Relaxed surfaces of TiMg2B6 (P6/mmm)

Miller indices refer to the conventional cell with roughly a = 3.0 Å, c = 20.6 Å. A slab's termination, or an adsorbate's site, needn't be the most stable one. Unless it was free, the lattice is the bulk crystal's, which may come from another functional.

A (0001) slab (24 B, 8 Mg and 4 Ti atoms), relaxed in r2SCAN with the first 22 atoms held:
36
Lattice="3.0475 0 0 0 5.2785 0 0 0 35.2992" pbc="T T F"
B 1.524 0.88 12.628
B 0 1.76 12.628
B 0 3.519 12.628
B 1.524 4.399 12.628
Mg 0 0 14.384
Mg 1.524 2.639 14.384
B 1.524 0.88 16.155
B 0 1.76 16.155
B 0 3.519 16.155
B 1.524 4.399 16.155
Mg 0 0 17.906
Mg 1.524 2.639 17.906
B 1.524 0.88 19.728
B 0 1.76 19.728
B 0 3.519 19.728
B 1.524 4.399 19.728
Ti 0 0 21.335
Ti 1.524 2.639 21.335
B 1.524 0.88 22.927
B 0 1.76 22.927
B 0 3.519 22.927
B 1.524 4.399 22.927
Mg 0 0 7.543
B 1.524 0.93 9.102
B 0 1.767 9.117
B 0 3.511 9.117
B 1.524 4.348 9.102
Mg 0 0 10.869
Mg 1.524 2.639 10.858
Ti 0 0 24.543
Ti 1.524 2.639 24.538
B 1.524 0.867 26.095
B 0 1.738 26.103
B 0 3.54 26.103
B 1.524 4.411 26.095
Mg 1.524 2.639 27.723

A (0001) slab (12 B, 4 Mg and 2 Ti atoms), relaxed in r2SCAN with the first 9 atoms held:
18
Lattice="3.0475 0 0 -1.5238 2.6393 0 0 0 33.4773" pbc="T T F"
Ti 0 0 12.142
B 1.524 0.88 13.75
B 0 1.76 13.75
Mg 0 0 15.571
B 1.524 0.88 17.322
B 0 1.76 17.322
Mg 0 0 19.093
B 1.524 0.88 20.849
B 0 1.76 20.849
B 1.524 0.88 7.397
B 0 1.76 7.397
Ti 0 0 8.889
B 1.524 0.88 10.539
B 0 1.76 10.539
Mg 0 0 22.589
B 1.524 0.88 24.365
B 0 1.76 24.365
Mg 0 0 26.079
